Relaxed structures from a DFT study of C at the coincidence interface of Ir(111) with Si-terminated 3C-SiC(111)

They can include metastable forms and reference structures, such as a clean host or a free molecule. Learned potentials proposed many of the starting structures, and made any amorphous part.

A periodic cell (Ir108), relaxed in r2SCAN:
108
Lattice="11.5349 0 0 0 11.5349 0 0 0 11.5349" pbc="T T T"
Ir 0 0 0
Ir 3.844 0.001 0
Ir 7.69 0.001 0
Ir 1.922 1.923 0
Ir 5.767 1.923 0
Ir 9.612 1.923 0
Ir 0 3.845 0
Ir 3.845 3.845 0
Ir 7.69 3.845 0
Ir 1.922 5.768 0
Ir 5.767 5.768 0
Ir 9.612 5.768 0
Ir -0.001 7.69 0
Ir 3.845 7.69 0
Ir 7.69 7.69 0
Ir 1.922 9.613 0
Ir 5.767 9.613 0
Ir 9.612 9.613 0
Ir 1.922 0 1.923
Ir 5.767 0 1.923
Ir 9.612 0 1.923
Ir 0 1.923 1.922
Ir 3.845 1.923 1.923
Ir 7.69 1.923 1.923
Ir 1.922 3.845 1.922
Ir 5.767 3.845 1.923
Ir 9.612 3.845 1.922
Ir 0 5.768 1.923
Ir 3.845 5.768 1.923
Ir 7.69 5.768 1.923
Ir 1.922 7.69 1.923
Ir 5.767 7.69 1.923
Ir 9.612 7.69 1.923
Ir 0 9.613 1.922
Ir 3.844 9.613 1.923
Ir 7.69 9.613 1.922
Ir 0 0 3.845
Ir 3.845 0.001 3.845
Ir 7.69 0 3.845
Ir 1.922 1.923 3.845
Ir 5.767 1.923 3.845
Ir 9.612 1.923 3.845
Ir 0 3.845 3.845
Ir 3.845 3.845 3.845
Ir 7.69 3.845 3.845
Ir 1.922 5.768 3.845
Ir 5.767 5.768 3.845
Ir 9.612 5.768 3.845
Ir 0 7.691 3.845
Ir 3.845 7.69 3.845
Ir 7.689 7.69 3.845
Ir 1.922 9.613 3.845
Ir 5.767 9.613 3.845
Ir 9.612 9.613 3.845
Ir 1.922 0.001 5.767
Ir 5.767 0.001 5.768
Ir 9.612 0.001 5.767
Ir -0.001 1.923 5.768
Ir 3.845 1.923 5.768
Ir 7.69 1.923 5.767
Ir 1.922 3.845 5.768
Ir 5.767 3.845 5.768
Ir 9.612 3.845 5.768
Ir -0.001 5.768 5.768
Ir 3.845 5.768 5.768
Ir 7.69 5.768 5.768
Ir 1.922 7.69 5.767
Ir 5.767 7.69 5.768
Ir 9.612 7.69 5.767
Ir 0 9.613 5.768
Ir 3.844 9.613 5.768
Ir 7.69 9.613 5.767
Ir 0 0 7.69
Ir 3.844 0.001 7.69
Ir 7.689 0 7.69
Ir 1.922 1.923 7.69
Ir 5.767 1.923 7.69
Ir 9.612 1.923 7.69
Ir 0 3.845 7.69
Ir 3.845 3.845 7.69
Ir 7.69 3.845 7.69
Ir 1.922 5.768 7.69
Ir 5.767 5.768 7.69
Ir 9.612 5.768 7.69
Ir 0 7.691 7.69
Ir 3.845 7.69 7.69
Ir 7.689 7.69 7.69
Ir 1.922 9.613 7.69
Ir 5.767 9.613 7.69
Ir 9.612 9.613 7.69
Ir 1.922 0 9.612
Ir 5.767 0 9.612
Ir 9.612 0 9.612
Ir 0 1.923 9.613
Ir 3.845 1.923 9.612
Ir 7.689 1.923 9.613
Ir 1.922 3.845 9.613
Ir 5.767 3.845 9.613
Ir 9.612 3.845 9.613
Ir 0 5.768 9.612
Ir 3.845 5.768 9.612
Ir 7.69 5.768 9.613
Ir 1.922 7.69 9.613
Ir 5.767 7.69 9.613
Ir 9.612 7.69 9.612
Ir 0 9.613 9.613
Ir 3.845 9.613 9.613
Ir 7.69 9.613 9.613

A periodic cell (CIr108), relaxed in r2SCAN:
109
Lattice="11.5349 0 0 0 11.5349 0 0 0 11.5349" pbc="T T T"
Ir 5.771 5.775 0
Ir 9.605 5.774 0
Ir 7.688 7.691 0
Ir 5.771 9.608 -0.001
Ir 9.605 9.608 0
C 1.921 1.924 1.922
Ir 3.952 1.923 1.922
Ir 7.688 1.924 1.922
Ir 11.424 1.924 1.922
Ir 5.775 3.856 1.922
Ir 9.602 3.856 1.922
Ir 1.921 3.955 1.923
Ir 3.853 5.778 1.923
Ir 7.688 5.766 1.922
Ir 11.522 5.777 1.923
Ir 1.921 7.691 1.922
Ir 5.763 7.691 1.922
Ir 9.614 7.691 1.922
Ir 3.854 9.605 1.922
Ir 7.688 9.616 1.922
Ir 11.523 9.605 1.922
Ir 1.92 11.427 1.921
Ir 5.774 11.526 1.922
Ir 9.601 11.526 1.923
Ir 7.688 3.851 3.85
Ir 5.771 5.774 3.844
Ir 9.605 5.774 3.845
Ir 3.847 7.691 3.849
Ir 7.688 7.691 3.845
Ir 11.529 7.691 3.849
Ir 5.771 9.608 3.845
Ir 9.605 9.607 3.845
Ir 7.688 11.532 3.849
Ir 5.775 1.923 3.855
Ir 9.602 1.924 3.855
Ir 3.868 3.87 3.869
Ir 11.509 3.871 3.869
Ir 1.921 5.778 3.855
Ir 1.92 9.604 3.855
Ir 3.866 11.511 3.869
Ir 11.509 11.512 3.869
Ir 1.921 1.923 3.953
Ir 5.771 0.001 5.773
Ir 9.604 0.001 5.773
Ir 3.853 1.923 5.776
Ir 7.688 1.924 5.764
Ir 11.523 1.923 5.776
Ir 5.772 3.846 5.773
Ir 9.605 3.847 5.773
Ir 1.921 3.856 5.776
Ir 3.843 5.774 5.772
Ir 7.688 5.77 5.768
Ir 11.532 5.775 5.773
Ir 1.92 7.691 5.764
Ir 5.767 7.691 5.769
Ir 9.609 7.691 5.769
Ir 3.843 9.608 5.773
Ir 7.688 9.612 5.768
Ir 11.533 9.608 5.773
Ir 1.92 11.526 5.776
Ir 7.688 0 7.689
Ir 1.921 1.924 7.69
Ir 5.762 1.924 7.69
Ir 9.614 1.923 7.689
Ir 7.688 3.847 7.69
Ir 11.528 3.85 7.69
Ir 3.848 3.851 7.689
Ir 1.921 5.766 7.689
Ir 5.766 5.769 7.69
Ir 9.61 5.77 7.69
Ir 3.843 7.69 7.689
Ir 7.688 7.691 7.69
Ir 11.533 7.692 7.69
Ir 1.92 9.616 7.69
Ir 5.766 9.612 7.689
Ir 9.61 9.613 7.689
Ir 3.848 11.532 7.689
Ir 11.528 11.531 7.69
Ir 5.771 0.001 9.606
Ir 9.604 0.002 9.606
Ir 3.853 1.924 9.604
Ir 7.688 1.923 9.615
Ir 11.523 1.924 9.603
Ir 5.772 3.846 9.607
Ir 9.605 3.846 9.607
Ir 1.921 3.856 9.603
Ir 3.843 5.775 9.606
Ir 7.688 5.77 9.611
Ir 11.533 5.774 9.606
Ir 1.921 7.691 9.615
Ir 5.767 7.691 9.611
Ir 9.609 7.691 9.611
Ir 3.844 9.607 9.606
Ir 7.688 9.613 9.611
Ir 11.533 9.608 9.607
Ir 1.92 11.526 9.603
Ir 1.92 1.924 11.426
Ir 5.774 1.923 11.524
Ir 9.601 1.924 11.524
Ir 3.867 3.87 11.511
Ir 7.688 3.85 11.53
Ir 11.51 3.871 11.511
Ir 1.921 5.778 11.524
Ir 3.847 7.691 11.53
Ir 11.528 7.691 11.53
Ir 1.921 9.605 11.524
Ir 3.867 11.511 11.51
Ir 7.688 11.531 11.53
Ir 11.508 11.512 11.511

A periodic cell (CIr108), relaxed in r2SCAN:
109
Lattice="11.5349 0 0 0 11.5349 0 0 0 11.5349" pbc="T T T"
Ir 7.688 0.001 -0.001
Ir 3.882 3.885 0.002
Ir 7.688 3.852 0
Ir 9.608 5.773 0
Ir 3.85 7.689 0.001
Ir 5.77 9.61 0
Ir 9.576 9.578 0.002
C 0.96 0.965 0.963
Ir 5.769 0.001 1.925
Ir 3.86 1.93 1.928
Ir 7.689 1.927 1.925
Ir 1.929 3.861 1.93
Ir 5.771 3.852 1.924
Ir 9.575 3.884 1.921
Ir 3.849 5.773 1.923
Ir 7.683 5.778 1.925
Ir 11.533 5.772 1.925
Ir 1.924 7.69 1.924
Ir 5.775 7.685 1.925
Ir 9.609 7.69 1.923
Ir 3.882 9.578 1.923
Ir 7.686 9.61 1.924
Ir 11.529 9.6 1.929
Ir 9.598 11.532 1.929
Ir 11.401 2.061 2.057
Ir 2.057 11.403 2.056
Ir 7.687 0.002 3.85
Ir 3.845 3.848 3.846
Ir 7.682 3.851 3.85
Ir 1.923 5.773 3.85
Ir 5.769 5.77 3.847
Ir 9.609 5.778 3.849
Ir 3.849 7.683 3.849
Ir 7.689 7.692 3.847
Ir 5.776 9.612 3.849
Ir 9.613 9.614 3.846
Ir 3.881 0.003 3.882
Ir 1.928 1.93 3.861
Ir 5.771 1.926 3.85
Ir 9.576 1.923 3.881
Ir 0.001 3.885 3.882
Ir 0 7.689 3.85
Ir 1.921 9.579 3.882
Ir 11.53 11.532 3.861
Ir 1.924 0.002 5.77
Ir 5.775 -0.001 5.775
Ir 9.608 0.002 5.771
Ir 3.85 1.925 5.771
Ir 7.683 1.927 5.776
Ir 11.534 1.926 5.77
Ir 5.768 3.849 5.768
Ir 1.924 3.851 5.771
Ir 9.609 3.852 5.777
Ir 3.847 5.77 5.769
Ir 7.689 5.771 5.769
Ir 11.533 5.778 5.776
Ir 1.925 7.685 5.775
Ir 5.769 7.692 5.769
Ir 9.61 7.692 5.769
Ir -0.001 9.61 5.771
Ir 3.848 9.612 5.777
Ir 7.69 9.614 5.769
Ir 3.85 0.002 7.687
Ir 7.683 0 7.683
Ir 11.534 0.001 7.688
Ir 1.924 1.927 7.689
Ir 5.775 1.927 7.684
Ir 9.608 1.926 7.688
Ir 7.69 3.85 7.69
Ir 0 3.852 7.688
Ir 3.849 3.851 7.682
Ir 1.925 5.778 7.683
Ir 5.768 5.771 7.689
Ir 9.611 5.77 7.69
Ir 3.847 7.692 7.69
Ir 7.69 7.691 7.689
Ir 11.533 7.686 7.684
Ir 1.924 9.61 7.687
Ir 5.769 9.613 7.69
Ir 9.609 9.612 7.682
Ir 5.771 0.002 9.609
Ir 9.576 0.005 9.577
Ir 3.881 1.924 9.577
Ir 7.687 1.926 9.608
Ir 11.53 1.931 9.598
Ir 9.612 3.847 9.613
Ir 1.921 3.884 9.577
Ir 5.777 3.852 9.61
Ir -0.001 5.773 9.608
Ir 3.848 5.779 9.61
Ir 7.689 5.77 9.612
Ir 1.924 7.69 9.608
Ir 5.769 7.692 9.611
Ir 9.609 7.684 9.609
Ir 0.002 9.579 9.577
Ir 3.846 9.614 9.613
Ir 7.681 9.612 9.61
Ir 1.928 11.531 9.598
Ir 2.057 2.06 11.402
Ir 11.4 11.403 11.402
Ir 5.769 1.926 11.534
Ir 9.598 1.931 11.53
Ir 11.53 3.862 11.53
Ir 1.924 5.772 11.533
Ir 5.775 5.777 11.533
Ir -0.001 7.69 11.533
Ir 7.683 7.685 11.533
Ir 1.929 9.6 11.529
Ir 3.859 11.532 11.53

A periodic cell (CIr107), relaxed in r2SCAN:
108
Lattice="11.5349 0 0 0 11.5349 0 0 0 11.5349" pbc="T T T"
Ir 1.92 1.91 0.003
Ir 5.694 1.869 0.001
C 7.688 1.854 0.003
Ir 9.681 1.867 0.002
Ir 0.006 3.847 0.002
Ir 3.835 3.847 0.002
Ir 7.688 3.902 0.003
Ir 1.92 5.77 0.002
Ir 5.76 5.759 0.003
Ir 9.614 5.76 0.003
Ir 3.849 7.682 0.002
Ir 7.687 7.71 0.002
Ir 11.524 7.683 0.003
Ir 1.919 9.599 0.002
Ir 5.796 9.627 0.002
Ir 9.579 9.627 0.003
Ir 3.857 11.502 0.003
Ir 11.517 11.501 0.002
Ir 3.844 1.912 1.923
Ir 11.531 1.91 1.924
Ir 1.92 3.837 1.928
Ir 5.742 3.855 1.948
Ir 9.633 3.854 1.948
Ir 0.001 5.76 1.927
Ir 3.838 5.76 1.928
Ir 7.688 5.76 1.93
Ir 1.92 7.676 1.931
Ir 5.763 7.687 1.926
Ir 9.612 7.687 1.927
Ir 3.843 9.597 1.925
Ir 7.687 9.626 1.895
Ir 11.533 9.597 1.925
Ir 1.92 11.518 1.927
Ir 5.759 11.49 1.93
Ir 9.614 11.49 1.929
Ir 7.688 1.868 1.995
Ir 1.92 1.911 3.841
Ir 5.766 1.912 3.846
Ir 9.609 1.911 3.846
Ir 1.919 5.755 3.85
Ir 3.844 7.681 3.846
Ir 7.688 7.682 3.841
Ir 11.532 7.682 3.847
Ir 5.765 9.596 3.848
Ir 9.609 9.597 3.848
Ir -0.001 11.526 3.85
Ir 3.84 11.525 3.85
Ir 7.687 11.502 3.833
Ir 0.001 3.828 3.852
Ir 3.839 3.829 3.851
Ir 7.687 3.847 3.856
Ir 5.762 5.76 3.852
Ir 9.612 5.76 3.852
Ir 1.92 9.599 3.852
Ir 3.848 1.911 5.769
Ir 7.688 1.909 5.77
Ir 11.526 1.912 5.77
Ir 1.92 3.832 5.77
Ir 5.761 3.836 5.77
Ir 9.613 3.837 5.77
Ir 0 5.754 5.769
Ir 3.84 5.755 5.771
Ir 7.687 5.77 5.77
Ir 1.92 7.676 5.77
Ir 5.758 7.677 5.77
Ir 9.616 7.676 5.77
Ir 0.002 9.599 5.77
Ir 3.838 9.599 5.769
Ir 7.686 9.6 5.77
Ir 1.919 11.53 5.77
Ir 5.763 11.518 5.77
Ir 9.612 11.518 5.77
Ir 1.92 1.911 7.698
Ir 5.766 1.91 7.694
Ir 9.608 1.912 7.694
Ir 0.001 3.829 7.689
Ir 3.839 3.828 7.688
Ir 7.688 3.847 7.684
Ir 1.921 5.755 7.69
Ir 5.762 5.76 7.687
Ir 9.613 5.76 7.688
Ir 3.843 7.682 7.693
Ir 7.688 7.682 7.698
Ir 11.531 7.68 7.693
Ir 1.92 9.599 7.688
Ir 5.765 9.598 7.692
Ir 9.61 9.596 7.692
Ir -0.001 11.525 7.69
Ir 3.84 11.525 7.689
Ir 7.687 11.502 7.706
Ir 7.686 1.869 9.544
Ir 3.844 1.911 9.616
Ir 11.531 1.911 9.615
Ir 1.92 3.835 9.611
Ir 5.741 3.856 9.591
Ir 9.633 3.855 9.592
Ir 0.002 5.76 9.613
Ir 3.838 5.76 9.613
Ir 7.687 5.76 9.609
Ir 1.92 7.677 9.609
Ir 5.764 7.688 9.613
Ir 9.612 7.687 9.613
Ir 3.842 9.598 9.615
Ir 7.688 9.626 9.644
Ir 11.532 9.597 9.615
Ir 1.92 11.518 9.613
Ir 5.76 11.49 9.61
Ir 9.614 11.49 9.61

A periodic cell (C37Ir72Si36), relaxed in r2SCAN with the first 30 atoms held:
145
Lattice="8.1561 4.7089 0 -8.1561 4.7089 0 0 0 23.4848" pbc="T T T"
Si -2.705 1.571 20.454
Si -0.006 3.128 20.454
Si -2.704 4.687 20.454
Si 2.733 4.686 20.454
Si -5.423 6.28 20.454
Si 0.014 6.28 20.454
Si -2.725 7.837 20.454
Si 2.712 7.837 20.454
Si 0.015 9.395 20.454
C -1.805 3.129 20.968
C 3.632 3.129 20.968
C 0.914 7.838 20.968
C 0.914 1.559 21.086
C -4.524 4.698 21.055
C 0.914 4.698 21.055
C 6.351 4.698 21.055
C -1.805 6.268 21.086
C 3.632 6.268 21.086
Ir -0.452 0.756 23.014
Ir -4.537 3.143 23.014
Ir 0.901 3.143 23.014
Ir -5.864 5.487 23.014
Ir -3.17 5.465 23.014
Ir -0.427 5.487 23.014
Ir 2.267 5.465 23.014
Ir 5.011 5.487 23.014
Ir -1.818 7.852 23.014
Ir -1.805 3.129 23.057
Ir 3.632 3.129 23.057
Ir 0.914 7.838 23.057
Ir -3.161 2.327 1.733
Ir -0.424 2.333 1.735
Ir 2.276 2.326 1.733
Ir -7.235 4.704 1.733
Ir -4.516 4.69 1.671
Ir -1.803 4.702 1.733
Ir 0.921 4.69 1.67
Ir 3.637 4.699 1.734
Ir 6.36 4.69 1.669
Ir -3.141 7.042 1.735
Ir -0.442 7.035 1.733
Ir 2.295 7.04 1.731
Ir -1.786 1.54 3.917
Ir -5.861 3.897 3.915
Ir -3.148 3.895 3.92
Ir -0.425 3.902 3.915
Ir 2.289 3.897 3.922
Ir 5.014 3.901 3.922
Ir -4.504 6.248 3.918
Ir 0.934 6.246 3.921
Ir 3.65 6.245 3.942
Ir -1.783 6.252 3.948
Ir -0.426 8.607 3.911
Ir 0.931 1.541 3.951
Ir -0.427 0.757 6.13
Ir -4.483 3.097 6.128
Ir 0.947 3.112 6.132
Ir -5.857 5.444 6.126
Ir -3.14 5.466 6.125
Ir -0.421 5.454 6.136
Ir 2.294 5.464 6.142
Ir 5.019 5.456 6.139
Ir -1.762 7.815 6.138
Ir -1.784 3.107 6.161
Ir 3.669 3.116 6.157
Ir 0.937 7.807 6.16
Ir -0.416 2.329 8.329
Ir 2.303 2.314 8.298
Ir -4.499 4.639 8.301
Ir -7.195 4.659 8.329
Ir 6.395 4.672 8.347
Ir -3.105 7.043 8.314
Ir 2.31 7.003 8.347
Ir -3.128 2.312 8.358
Ir -1.761 4.672 8.352
Ir 0.946 4.664 8.361
Ir 3.676 4.673 8.37
Ir -0.405 7.027 8.364
Ir -4.363 6.158 10.402
Ir 0.882 1.466 10.473
Ir -1.812 1.531 10.608
Ir -5.817 3.817 10.573
Ir -0.395 3.829 10.604
Ir 5.083 3.837 10.607
Ir -3.096 3.918 10.62
Ir 2.336 3.975 10.61
Ir -1.741 6.233 10.553
Ir 0.903 6.243 10.605
Ir 3.696 6.24 10.552
Ir -0.377 8.636 10.616
C 2.391 2.189 11.473
Si -2.665 1.59 12.889
Si -5.507 3.234 12.882
Si -0.083 3.215 12.941
Si 5.378 3.224 12.917
Si -2.791 4.673 12.898
Si 2.663 4.679 12.923
Si 8.091 4.675 12.93
Si 0.057 6.296 12.885
Si 2.656 1.652 13.194
C -1.836 6.296 13.43
C 3.603 6.313 13.431
C 0.801 1.591 13.607
C -1.86 3.165 13.616
C 0.882 4.726 13.612
C 6.313 4.731 13.62
C -4.58 4.761 13.602
C 0.884 7.866 13.603
C 3.616 3.194 13.677
Si -1.829 6.29 15.405
Si 3.607 6.297 15.408
Si 0.843 1.583 15.489
Si -1.842 3.155 15.472
Si 3.616 3.176 15.512
Si -4.558 4.726 15.477
Si 0.887 4.721 15.472
Si 6.32 4.727 15.479
Si 0.888 7.861 15.461
C -0.948 1.588 16.106
C 1.79 3.148 16.089
C -3.653 3.15 16.063
C -6.374 4.723 16.081
C -0.931 4.726 16.062
C 4.511 4.743 16.086
C -3.632 6.295 16.069
C 1.804 6.293 16.06
C -0.926 7.852 16.059
Si -0.919 4.717 17.948
Si 1.81 6.284 17.947
Si -0.916 7.845 17.946
Si -0.924 1.576 17.971
Si -3.639 3.14 17.951
Si 1.801 3.141 17.963
Si -6.357 4.712 17.958
Si 4.519 4.724 17.962
Si -3.626 6.283 17.952
C -0.016 0.009 18.564
C -5.436 3.14 18.563
C 0 3.143 18.566
C 5.441 3.143 18.56
C -2.731 4.718 18.561
C 2.706 4.721 18.566
C -5.447 6.271 18.563
C -0.01 6.271 18.558
C 5.419 6.277 18.573

A periodic cell (C37Ir72Si36), relaxed in r2SCAN with the first 30 atoms held:
145
Lattice="8.1561 4.7089 0 -8.1561 4.7089 0 0 0 23.4848" pbc="T T T"
Si -2.705 1.571 20.454
Si -0.006 3.128 20.454
Si -2.704 4.687 20.454
Si 2.733 4.686 20.454
Si -5.423 6.28 20.454
Si 0.014 6.28 20.454
Si -2.725 7.837 20.454
Si 2.712 7.837 20.454
Si 0.015 9.395 20.454
C -1.805 3.129 20.968
C 3.632 3.129 20.968
C 0.914 7.838 20.968
C 0.914 1.559 21.086
C -4.524 4.698 21.055
C 0.914 4.698 21.055
C 6.351 4.698 21.055
C -1.805 6.268 21.086
C 3.632 6.268 21.086
Ir -0.452 0.756 23.014
Ir -4.537 3.143 23.014
Ir 0.901 3.143 23.014
Ir -5.864 5.487 23.014
Ir -3.17 5.465 23.014
Ir -0.427 5.487 23.014
Ir 2.267 5.465 23.014
Ir 5.011 5.487 23.014
Ir -1.818 7.852 23.014
Ir -1.805 3.129 23.057
Ir 3.632 3.129 23.057
Ir 0.914 7.838 23.057
Ir -3.171 2.335 1.736
Ir -0.433 2.34 1.737
Ir 2.264 2.334 1.736
Ir -7.248 4.712 1.736
Ir -4.523 4.697 1.675
Ir -1.811 4.711 1.737
Ir 0.912 4.699 1.675
Ir 3.626 4.71 1.736
Ir 6.348 4.696 1.675
Ir -3.154 7.049 1.738
Ir -0.453 7.045 1.737
Ir 2.284 7.05 1.737
Ir -1.804 1.56 3.927
Ir -5.883 3.915 3.926
Ir -3.174 3.917 3.921
Ir -0.444 3.917 3.924
Ir 2.272 3.913 3.926
Ir 4.999 3.921 3.92
Ir -4.522 6.266 3.925
Ir 0.916 6.26 3.922
Ir -0.448 8.623 3.925
Ir 0.914 1.56 3.959
Ir -1.805 6.268 3.957
Ir 3.632 6.269 3.955
Ir -0.454 0.782 6.134
Ir -1.827 3.142 6.139
Ir 0.925 3.133 6.134
Ir 3.654 3.144 6.139
Ir -5.884 5.473 6.135
Ir -0.449 5.471 6.15
Ir -1.789 7.841 6.15
Ir 0.917 7.813 6.139
Ir -4.521 3.134 6.151
Ir -3.174 5.496 6.151
Ir 2.268 5.483 6.152
Ir 4.997 5.481 6.151
Ir -3.172 2.346 8.371
Ir -0.52 2.396 8.368
Ir 2.356 2.386 8.37
Ir -7.245 4.609 8.368
Ir -4.512 4.698 8.376
Ir -1.799 4.707 8.367
Ir 0.913 4.71 8.376
Ir 3.64 4.709 8.37
Ir 6.344 4.692 8.375
Ir -3.159 7.047 8.367
Ir 2.28 7.045 8.37
Ir -0.452 7.054 8.368
C 0.914 1.56 9.396
Ir -1.872 1.561 10.625
Ir -5.848 3.854 10.623
Ir -0.434 3.893 10.613
Ir 5.021 3.866 10.608
Ir -3.137 3.963 10.608
Ir 2.309 3.974 10.624
Ir -4.548 6.272 10.615
Ir -1.803 6.269 10.569
Ir 0.859 6.269 10.608
Ir 3.635 6.27 10.557
Ir -0.431 8.645 10.613
Ir 0.914 1.559 11.28
Si -2.637 1.557 12.904
Si -5.464 3.194 12.903
Si 5.408 3.196 12.894
Si -2.75 4.632 12.894
Si 2.688 4.636 12.904
Si 0.085 6.268 12.894
Si -0.034 3.204 12.956
Si -5.343 6.267 12.956
Si -0.036 9.333 12.957
C -1.804 6.268 13.424
C 3.633 6.268 13.434
C 0.915 1.559 13.569
C -1.811 3.128 13.613
C 3.636 3.135 13.613
C -4.518 4.693 13.617
C 0.916 4.705 13.617
C 6.345 4.697 13.617
C 0.918 7.832 13.613
Si 0.914 1.559 15.445
Si -1.805 6.268 15.402
Si 3.633 6.268 15.406
Si -1.806 3.127 15.469
Si 3.633 3.131 15.469
Si -4.523 4.697 15.474
Si 0.915 4.699 15.474
Si 6.35 4.699 15.474
Si 0.917 7.837 15.469
C -0.895 1.561 16.075
C -3.62 3.119 16.064
C 1.821 3.124 16.075
C -6.339 4.701 16.075
C -0.905 4.705 16.06
C 4.532 4.706 16.064
C -3.608 6.271 16.06
C 1.83 6.27 16.063
C -0.901 7.828 16.06
Si -3.619 3.122 17.949
Si -0.903 4.703 17.947
Si 4.534 4.704 17.949
Si -3.611 6.27 17.946
Si 1.827 6.27 17.949
Si -0.901 7.831 17.947
Si -0.896 1.561 17.954
Si 1.82 3.126 17.954
Si -6.338 4.7 17.954
C -5.419 3.128 18.562
C 0.017 3.131 18.561
C -2.717 4.706 18.558
C 2.721 4.708 18.562
C -5.432 6.259 18.561
C 0.004 6.259 18.558
C 5.439 6.259 18.562
C -2.702 7.839 18.558
C 0.001 9.414 18.561

A periodic cell (C36Ir72Si36), relaxed in r2SCAN with the first 30 atoms held:
144
Lattice="8.1561 4.7089 0 -8.1561 4.7089 0 0 0 23.4848" pbc="T T T"
Si -2.705 1.571 20.454
Si -0.006 3.128 20.454
Si -2.704 4.687 20.454
Si 2.733 4.686 20.454
Si -5.423 6.28 20.454
Si 0.014 6.28 20.454
Si -2.725 7.837 20.454
Si 2.712 7.837 20.454
Si 0.015 9.395 20.454
C -1.805 3.129 20.968
C 3.632 3.129 20.968
C 0.914 7.838 20.968
C 0.914 1.559 21.086
C -4.524 4.698 21.055
C 0.914 4.698 21.055
C 6.351 4.698 21.055
C -1.805 6.268 21.086
C 3.632 6.268 21.086
Ir -0.452 0.756 23.014
Ir -4.537 3.143 23.014
Ir 0.901 3.143 23.014
Ir -5.864 5.487 23.014
Ir -3.17 5.465 23.014
Ir -0.427 5.487 23.014
Ir 2.267 5.465 23.014
Ir 5.011 5.487 23.014
Ir -1.818 7.852 23.014
Ir -1.805 3.129 23.057
Ir 3.632 3.129 23.057
Ir 0.914 7.838 23.057
Ir -3.17 2.335 1.746
Ir -0.435 2.342 1.747
Ir 2.267 2.335 1.746
Ir -7.249 4.71 1.746
Ir -4.525 4.697 1.678
Ir -1.811 4.71 1.746
Ir 0.912 4.697 1.678
Ir 3.626 4.71 1.746
Ir 6.349 4.697 1.678
Ir -0.451 7.044 1.746
Ir -3.153 7.051 1.747
Ir 2.284 7.051 1.747
Ir -1.802 1.556 3.939
Ir -5.881 3.918 3.938
Ir -3.168 3.914 3.939
Ir -0.443 3.918 3.938
Ir 2.27 3.914 3.939
Ir 4.994 3.918 3.938
Ir -4.521 6.265 3.939
Ir 0.916 6.265 3.939
Ir -0.449 8.623 3.939
Ir 0.914 1.56 3.969
Ir -1.805 6.269 3.969
Ir 3.633 6.269 3.969
Ir -0.452 0.783 6.163
Ir -4.512 3.131 6.162
Ir -1.803 3.13 6.199
Ir 0.926 3.131 6.162
Ir 3.634 3.13 6.199
Ir -5.884 5.475 6.162
Ir -3.17 5.492 6.163
Ir -0.447 5.475 6.162
Ir 2.267 5.492 6.163
Ir 4.991 5.475 6.162
Ir -1.793 7.84 6.162
Ir 0.916 7.839 6.199
Ir -3.17 2.345 8.387
Ir -0.438 2.339 8.387
Ir 2.268 2.345 8.387
Ir -7.236 4.708 8.387
Ir -4.521 4.7 8.375
Ir -1.799 4.708 8.387
Ir 0.917 4.701 8.375
Ir 3.639 4.708 8.387
Ir 6.354 4.7 8.375
Ir -3.157 7.048 8.387
Ir 2.281 7.048 8.387
Ir -0.451 7.054 8.387
Ir -1.855 1.559 10.606
Ir 0.915 1.56 10.587
Ir -5.855 3.87 10.604
Ir -0.417 3.87 10.604
Ir 5.02 3.87 10.604
Ir -3.139 3.961 10.605
Ir 2.299 3.961 10.605
Ir -4.574 6.268 10.606
Ir -1.803 6.269 10.587
Ir 0.863 6.268 10.606
Ir 3.634 6.269 10.587
Ir -0.42 8.669 10.605
Si -2.634 1.557 12.888
Si -5.466 3.196 12.888
Si -0.028 3.196 12.888
Si 5.409 3.196 12.888
Si -2.751 4.634 12.888
Si 2.686 4.634 12.888
Si -5.353 6.266 12.888
Si 0.084 6.266 12.888
Si -0.032 9.342 12.888
C 0.914 1.559 13.414
C -1.804 6.268 13.414
C 3.633 6.268 13.413
C -1.804 3.129 13.591
C 3.633 3.129 13.591
C -4.523 4.698 13.598
C 0.914 4.698 13.598
C 6.351 4.698 13.598
C 0.914 7.838 13.591
Si 0.914 1.559 15.393
Si -1.805 3.129 15.448
Si 3.633 3.129 15.448
Si -1.805 6.268 15.393
Si 3.633 6.268 15.393
Si 0.914 7.838 15.448
Si -4.523 4.698 15.454
Si 0.914 4.699 15.454
Si 6.351 4.698 15.454
C -0.89 1.562 16.049
C -3.619 3.12 16.049
C 1.818 3.12 16.049
C -6.342 4.705 16.049
C -0.905 4.705 16.049
C 4.532 4.705 16.049
C -3.608 6.271 16.049
C 1.829 6.271 16.049
C -0.901 7.829 16.049
Si -0.892 1.561 17.939
Si -3.619 3.122 17.939
Si 1.818 3.122 17.939
Si -6.341 4.703 17.939
Si -0.903 4.703 17.939
Si 4.534 4.703 17.939
Si -3.611 6.27 17.938
Si 1.826 6.27 17.938
Si -0.901 7.831 17.939
C -5.421 3.13 18.553
C 0.017 3.13 18.553
C -2.717 4.706 18.553
C 2.72 4.706 18.553
C -5.433 6.259 18.553
C 0.004 6.259 18.553
C 5.441 6.259 18.553
C -2.702 7.839 18.553
C 0.002 9.415 18.553
